Relaxed crystal structures

HgCd2O3 (R-3m), relaxed in r2SCANh:
{"group": "R-3m", "cell": {"a": 3.411, "c": 26.754}, "sites": [["Hg", "3a", 0, 0, 0], ["Cd", "6c", 0, 0, 0.216], ["O", "3b", 0, 0, 0.5], ["O", "6c", 0, 0, 0.0735]]}
